Relaxed structures: P-3m1 Ta2C(01-11) on Pnma Co2Si(001)

2 cells of Ta2C(01-11) on 2 of Co2Si(001), with [2-1-10] along [1-10]; the film is strained by +3.6% and −2.9% in the plane and −0.4% along its normal. The learned potential PET-MAD placed the film on the substrate, for up to three pairs of terminations. DFT then relaxed up to 6 Å on each side of the interface, with the rest of the substrate held and the rest of the film rigid, and the same atoms of each slab alone.

The interface (10 C, 32 Co, 16 Si and 20 Ta atoms), relaxed in r2SCAN+rVV10:
78
Lattice="3.6593 4.7977 0 -3.6593 4.7977 0 0 0 38.4" pbc="T T F"
Co 0.914 1.403 7.156
Co 0.914 6.2 7.156
Si -2.747 3.732 7.308
Si 0.912 3.731 7.308
Co -0.917 4.981 8.071
Co 2.743 4.981 8.071
Co -0.918 2.614 8.426
Co -0.918 7.412 8.426
Si 0.913 1.503 9.34
Si 0.913 6.301 9.34
Co -2.745 3.973 9.602
Co 0.914 3.973 9.602
Co -0.917 5.609 10.443
Co 2.743 5.609 10.443
Si -0.915 3.324 10.725
Si -0.915 8.122 10.725
Co 0.915 2.221 11.541
Co 0.915 7.018 11.541
Co -2.745 4.617 11.974
Co 0.914 4.617 11.974
Si -0.915 5.751 12.74
Si 2.744 5.751 12.74
Co -0.915 3.225 13.026
Co -0.915 8.023 13.026
Co 0.915 1.573 13.931
Co 0.915 6.37 13.931
Si -2.744 3.844 14.217
Si 0.915 3.844 14.217
Co -0.911 4.982 14.974
Co 2.741 4.99 15.007
Co -0.915 2.59 15.42
Co -0.914 7.39 15.444
Si 0.896 1.468 16.234
Si 0.93 6.248 16.231
Co -2.769 3.976 16.521
Co 0.933 3.969 16.544
Co -0.933 5.601 17.293
Co 2.759 5.616 17.432
Si -0.922 3.285 17.602
Si -0.918 8.146 17.747
Co 0.928 6.967 18.501
Co 0.928 2.213 18.578
Co -2.982 4.583 19.09
Co 1.242 4.593 19.404
Si -0.949 5.698 19.407
Si -0.927 1.403 19.676
Co -0.819 3.577 19.853
Co -0.724 7.704 20.069
Ta 0.844 2.348 21.523
Ta 2.687 4.763 21.784
Ta -2.209 2.936 21.912
C -2.545 5.074 21.939
C -0.689 7.438 21.921
Ta -0.38 5.294 21.95
Ta -0.818 7.538 24.034
Ta -2.637 5.154 24.07
C 1.346 7.785 24.147
C -0.486 5.381 24.159
Ta -0.148 3.21 24.3
Ta 1.665 5.635 24.35
Ta -0.642 5.515 26.359
Ta 1.188 7.914 26.359
C -0.314 3.338 26.532
C 1.516 5.737 26.532
Ta 0.015 1.162 26.704
Ta 1.844 3.561 26.704
Ta -0.508 3.474 28.724
Ta 1.322 5.873 28.724
C -0.17 1.315 28.897
C 1.66 3.713 28.897
Ta -1.671 6.355 28.986
Ta 0.159 8.754 28.986
Ta -0.248 1.379 31.015
Ta 1.582 3.778 31.015
Ta -1.514 4.351 31.242
Ta 0.316 6.75 31.242
C -1.782 6.455 31.309
C 0.048 8.854 31.309

The strained slab of P-3m1 Ta2C(01-11) alone (10 C and 20 Ta atoms), relaxed in r2SCAN+rVV10:
30
Lattice="3.6593 4.7977 0 -3.6593 4.7977 0 0 0 23.04" pbc="T T F"
C -2.514 5.035 6.69
C -0.684 7.434 6.69
Ta 0.85 2.368 6.787
Ta 2.68 4.766 6.787
Ta -0.404 5.318 7.019
Ta 1.426 7.717 7.019
Ta -2.655 5.16 9.028
Ta -0.826 7.559 9.028
C -0.497 5.397 9.165
C 1.333 7.796 9.165
Ta -0.161 3.235 9.338
Ta 1.669 5.633 9.338
Ta -0.657 5.536 11.348
Ta 1.172 7.935 11.348
C -0.329 3.36 11.52
C 1.501 5.758 11.52
Ta -0.001 1.184 11.693
Ta 1.829 3.582 11.693
Ta -0.523 3.496 13.713
Ta 1.306 5.894 13.713
C -0.186 1.336 13.885
C 1.644 3.735 13.885
Ta -1.686 6.377 13.975
Ta 0.143 8.775 13.975
Ta -0.263 1.401 16.003
Ta 1.566 3.8 16.003
Ta -1.53 4.373 16.231
Ta 0.3 6.771 16.231
C -1.797 6.477 16.298
C 0.032 8.876 16.298
